Relaxed crystal structures

Y18MgMo5O36 (P3), relaxed in r2SCAN+U:
{"group": "P3", "cell": {"a": 9.459, "c": 10.954}, "sites": [["Y", "3d", 0.0409, 0.2662, 0], ["Y", "3d", 0.0645, 0.4394, 0.665], ["Y", "3d", 0.1054, 0.7115, 0.2543], ["Y", "3d", 0.2655, 0.2241, 0.5839], ["Y", "3d", 0.3968, 0.1083, 0.33], ["Y", "3d", 0.4406, 0.3744, 0.9199], ["Mg", "1a", 0, 0, 0.2934], ["Mo", "1a", 0, 0, 0.7923], ["Mo", "1b", "1/3", "2/3", 0.4586], ["Mo", "1b", "1/3", "2/3", 0.9594], ["Mo", "1c", "2/3", "1/3", 0.1253], ["Mo", "1c", "2/3", "1/3", 0.6248], ["O", "3d", 0.0279, 0.2154, 0.1964], ["O", "3d", 0.0286, 0.1867, 0.6679], ["O", "3d", 0.122, 0.4812, 0.8619], ["O", "3d", 0.147, 0.6916, 0.0558], ["O", "3d", 0.1519, 0.5129, 0.3436], ["O", "3d", 0.1796, 0.694, 0.5766], ["O", "3d", 0.1857, 0.1579, 0.9153], ["O", "3d", 0.213, 0.1856, 0.3892], ["O", "3d", 0.4549, 0.1473, 0.5295], ["O", "3d", 0.4799, 0.3607, 0.7204], ["O", "3d", 0.4811, 0.1758, 0.0015], ["O", "3d", 0.5087, 0.3624, 0.2485]]}

Y18FeMo5O36 (P-3), relaxed in r2SCAN+U:
{"group": "P-3", "cell": {"a": 9.479, "c": 10.887}, "sites": [["Y", "6g", 0.0406, 0.2643, 0.2019], ["Y", "6g", 0.7085, 0.6006, 0.5386], ["Y", "6g", 0.3737, 0.9332, 0.8724], ["Fe", "1a", 0, 0, 0], ["Mo", "1b", 0, 0, 0.5], ["Mo", "2d", "1/3", "2/3", 0.6671], ["Mo", "2d", "1/3", "2/3", 0.1673], ["O", "6g", 0.0259, 0.211, 0.4025], ["O", "6g", 0.6951, 0.548, 0.738], ["O", "6g", 0.361, 0.8783, 0.0709], ["O", "6g", 0.0274, 0.183, 0.8849], ["O", "6g", 0.6954, 0.5203, 0.2094], ["O", "6g", 0.3614, 0.8528, 0.5435]]}

Y18HfMo5O36 (P-3), relaxed in r2SCAN+U:
{"group": "P-3", "cell": {"a": 9.486, "c": 10.998}, "sites": [["Y", "6g", 0.0408, 0.2677, 0.211], ["Y", "6g", 0.0664, 0.4419, 0.8735], ["Y", "6g", 0.1095, 0.7073, 0.462], ["Hf", "1a", 0, 0, 0], ["Mo", "1b", 0, 0, 0.5], ["Mo", "2d", "1/3", "2/3", 0.1659], ["Mo", "2d", "1/3", "2/3", 0.6693], ["O", "6g", 0.0269, 0.1831, 0.8821], ["O", "6g", 0.028, 0.2248, 0.4058], ["O", "6g", 0.1209, 0.4802, 0.0712], ["O", "6g", 0.1475, 0.5103, 0.5478], ["O", "6g", 0.1468, 0.6932, 0.261], ["O", "6g", 0.1756, 0.6959, 0.7933]]}

Y17FeMo6O36 (P1), relaxed in r2SCAN+U:
{"group": "P1", "cell": {"a": 9.42, "b": 9.443, "c": 10.926, "alpha": 89.98, "beta": 90.26, "gamma": 119.98}, "sites": [["Fe", "1a", 0.0376, 0.2613, 0.2095], ["Y", "1a", 0.7376, 0.7765, 0.2047], ["Y", "1a", 0.2255, 0.9602, 0.205], ["Y", "1a", 0.9597, 0.7353, 0.7971], ["Y", "1a", 0.2658, 0.2256, 0.7924], ["Y", "1a", 0.7749, 0.041, 0.7919], ["Y", "1a", 0.7058, 0.5989, 0.5398], ["Y", "1a", 0.3996, 0.1084, 0.538], ["Y", "1a", 0.8924, 0.2908, 0.5358], ["Y", "1a", 0.2886, 0.3988, 0.4552], ["Y", "1a", 0.5974, 0.8901, 0.4591], ["Y", "1a", 0.1066, 0.7078, 0.4615], ["Y", "1a", 0.3754, 0.9338, 0.8734], ["Y", "1a", 0.066, 0.439, 0.8762], ["Y", "1a", 0.5589, 0.6257, 0.8739], ["Y", "1a", 0.6317, 0.0704, 0.1293], ["Y", "1a", 0.935, 0.5543, 0.1314], ["Y", "1a", 0.4351, 0.3747, 0.1292], ["Mo", "1a", 0.0022, 0.0073, 0.0043], ["Mo", "1a", -0.0009, 0.0002, 0.4943], ["Mo", "1a", 0.3317, 0.6648, 0.6667], ["Mo", "1a", 0.6689, 0.3331, 0.3328], ["Mo", "1a", 0.3295, 0.6631, 0.1665], ["Mo", "1a", 0.6671, 0.3334, 0.8342], ["O", "1a", 0.0228, 0.2078, 0.3889], ["O", "1a", 0.7858, 0.8104, 0.403], ["O", "1a", 0.1857, 0.973, 0.4028], ["O", "1a", 0.9736, 0.792, 0.5973], ["O", "1a", 0.2095, 0.187, 0.5927], ["O", "1a", 0.815, 0.0264, 0.5928], ["O", "1a", 0.6929, 0.5461, 0.7387], ["O", "1a", 0.4545, 0.1481, 0.7365], ["O", "1a", 0.8521, 0.3072, 0.7355], ["O", "1a", 0.2951, 0.4518, 0.2604], ["O", "1a", 0.546, 0.8523, 0.2605], ["O", "1a", 0.1491, 0.696, 0.2635], ["O", "1a", 0.3612, 0.8791, 0.0706], ["O", "1a", 0.1157, 0.4648, 0.0773], ["O", "1a", 0.5186, 0.6403, 0.0717], ["O", "1a", 0.6438, 0.1218, 0.93], ["O", "1a", 0.8797, 0.5186, 0.9318], ["O", "1a", 0.4789, 0.3578, 0.931], ["O", "1a", 0.0279, 0.1856, 0.8748], ["O", "1a", 0.815, 0.8445, 0.8806], ["O", "1a", 0.1591, 0.9749, 0.8802], ["O", "1a", 0.9734, 0.8144, 0.1219], ["O", "1a", 0.1754, 0.1634, 0.1356], ["O", "1a", 0.8562, 0.0426, 0.1327], ["O", "1a", 0.6951, 0.519, 0.2101], ["O", "1a", 0.4828, 0.1773, 0.2068], ["O", "1a", 0.8365, 0.3049, 0.2179], ["O", "1a", 0.3048, 0.4807, 0.7913], ["O", "1a", 0.5195, 0.8242, 0.7892], ["O", "1a", 0.1751, 0.6941, 0.7919], ["O", "1a", 0.3604, 0.8522, 0.5438], ["O", "1a", 0.146, 0.5064, 0.5414], ["O", "1a", 0.4886, 0.6368, 0.5419], ["O", "1a", 0.6366, 0.1459, 0.4559], ["O", "1a", 0.8511, 0.491, 0.4586], ["O", "1a", 0.5069, 0.3609, 0.4517]]}

Y18MnMo5O36 (P-1), relaxed in r2SCAN+U:
{"group": "P-1", "cell": {"a": 9.471, "b": 9.492, "c": 10.888, "alpha": 90.5, "beta": 89.89, "gamma": 120.06}, "sites": [["Mn", "1a", 0, 0, 0], ["Mo", "1b", 0, 0, 0.5], ["Mo", "2i", 0.3351, 0.6691, 0.6672], ["Mo", "2i", 0.3344, 0.6647, 0.1672], ["Y", "2i", 0.0408, 0.2632, 0.2009], ["Y", "2i", 0.7379, 0.7731, 0.2025], ["Y", "2i", 0.2216, 0.954, 0.2025], ["Y", "2i", 0.7086, 0.6011, 0.5389], ["Y", "2i", 0.3993, 0.1081, 0.5391], ["Y", "2i", 0.892, 0.2919, 0.5377], ["Y", "2i", 0.374, 0.936, 0.8729], ["Y", "2i", 0.0676, 0.444, 0.8706], ["Y", "2i", 0.5601, 0.6291, 0.8737], ["O", "2i", 0.0258, 0.2094, 0.4013], ["O", "2i", 0.7885, 0.8132, 0.4033], ["O", "2i", 0.185, 0.9727, 0.403], ["O", "2i", 0.6954, 0.551, 0.7391], ["O", "2i", 0.4492, 0.1465, 0.739], ["O", "2i", 0.8497, 0.3076, 0.7362], ["O", "2i", 0.3611, 0.8749, 0.0702], ["O", "2i", 0.1215, 0.4806, 0.0706], ["O", "2i", 0.5187, 0.6371, 0.0717], ["O", "2i", 0.0287, 0.1929, 0.8748], ["O", "2i", 0.8218, 0.8505, 0.889], ["O", "2i", 0.1524, 0.9753, 0.8897], ["O", "2i", 0.6921, 0.5154, 0.2097], ["O", "2i", 0.4782, 0.1725, 0.2077], ["O", "2i", 0.824, 0.3003, 0.2104], ["O", "2i", 0.3621, 0.8535, 0.5438], ["O", "2i", 0.1475, 0.5089, 0.5439], ["O", "2i", 0.4917, 0.6392, 0.543]]}

Y18MnMo5O36 (P1), relaxed in r2SCAN+U:
{"group": "P1", "cell": {"a": 9.494, "b": 9.503, "c": 10.927, "alpha": 90.05, "beta": 90.02, "gamma": 120.04}, "sites": [["Mn", "1a", 0.0396, 0.2666, 0.21], ["Y", "1a", 0.738, 0.7766, 0.2047], ["Y", "1a", 0.2248, 0.9626, 0.205], ["Y", "1a", 0.9592, 0.733, 0.796], ["Y", "1a", 0.2685, 0.2272, 0.7941], ["Y", "1a", 0.7725, 0.0411, 0.7934], ["Y", "1a", 0.7061, 0.5992, 0.5387], ["Y", "1a", 0.4, 0.1072, 0.5384], ["Y", "1a", 0.8936, 0.2916, 0.5349], ["Y", "1a", 0.288, 0.3949, 0.459], ["Y", "1a", 0.6025, 0.8933, 0.4618], ["Y", "1a", 0.1052, 0.7086, 0.463], ["Y", "1a", 0.3759, 0.9355, 0.8728], ["Y", "1a", 0.0646, 0.4396, 0.8719], ["Y", "1a", 0.56, 0.6249, 0.8714], ["Y", "1a", 0.6335, 0.0741, 0.1292], ["Y", "1a", 0.9301, 0.5516, 0.1287], ["Y", "1a", 0.4402, 0.3726, 0.1287], ["Y", "1a", 0.3301, 0.663, 0.1675], ["Mo", "1a", 0.001, 0.005, 0.0005], ["Mo", "1a", -0.0001, 0.0003, 0.4994], ["Mo", "1a", 0.3329, 0.6662, 0.6663], ["Mo", "1a", 0.667, 0.3337, 0.3351], ["Mo", "1a", 0.667, 0.3333, 0.8323], ["O", "1a", 0.0239, 0.2081, 0.4025], ["O", "1a", 0.7893, 0.8126, 0.4038], ["O", "1a", 0.1861, 0.9752, 0.4042], ["O", "1a", 0.9732, 0.7883, 0.5984], ["O", "1a", 0.2108, 0.1841, 0.5973], ["O", "1a", 0.8144, 0.0256, 0.5965], ["O", "1a", 0.6946, 0.5476, 0.7381], ["O", "1a", 0.4523, 0.1465, 0.7378], ["O", "1a", 0.852, 0.3045, 0.7362], ["O", "1a", 0.3076, 0.4462, 0.2636], ["O", "1a", 0.559, 0.8612, 0.2629], ["O", "1a", 0.1394, 0.6987, 0.2637], ["O", "1a", 0.364, 0.8895, 0.0699], ["O", "1a", 0.113, 0.4761, 0.0667], ["O", "1a", 0.5265, 0.6386, 0.0686], ["O", "1a", 0.6423, 0.1235, 0.9286], ["O", "1a", 0.8767, 0.5178, 0.9282], ["O", "1a", 0.4817, 0.3594, 0.9283], ["O", "1a", 0.027, 0.1803, 0.8783], ["O", "1a", 0.8186, 0.8469, 0.8805], ["O", "1a", 0.1554, 0.9746, 0.8825], ["O", "1a", 0.9734, 0.8183, 0.1124], ["O", "1a", 0.1803, 0.155, 0.1165], ["O", "1a", 0.8481, 0.0286, 0.1136], ["O", "1a", 0.6956, 0.5202, 0.2115], ["O", "1a", 0.4806, 0.1765, 0.2112], ["O", "1a", 0.8266, 0.3051, 0.2134], ["O", "1a", 0.3049, 0.4803, 0.791], ["O", "1a", 0.5193, 0.8244, 0.7912], ["O", "1a", 0.1757, 0.6958, 0.7916], ["O", "1a", 0.3613, 0.8518, 0.5429], ["O", "1a", 0.1478, 0.5093, 0.5421], ["O", "1a", 0.49, 0.6383, 0.5427], ["O", "1a", 0.6379, 0.1469, 0.4577], ["O", "1a", 0.8518, 0.4913, 0.4588], ["O", "1a", 0.508, 0.3603, 0.4587]]}
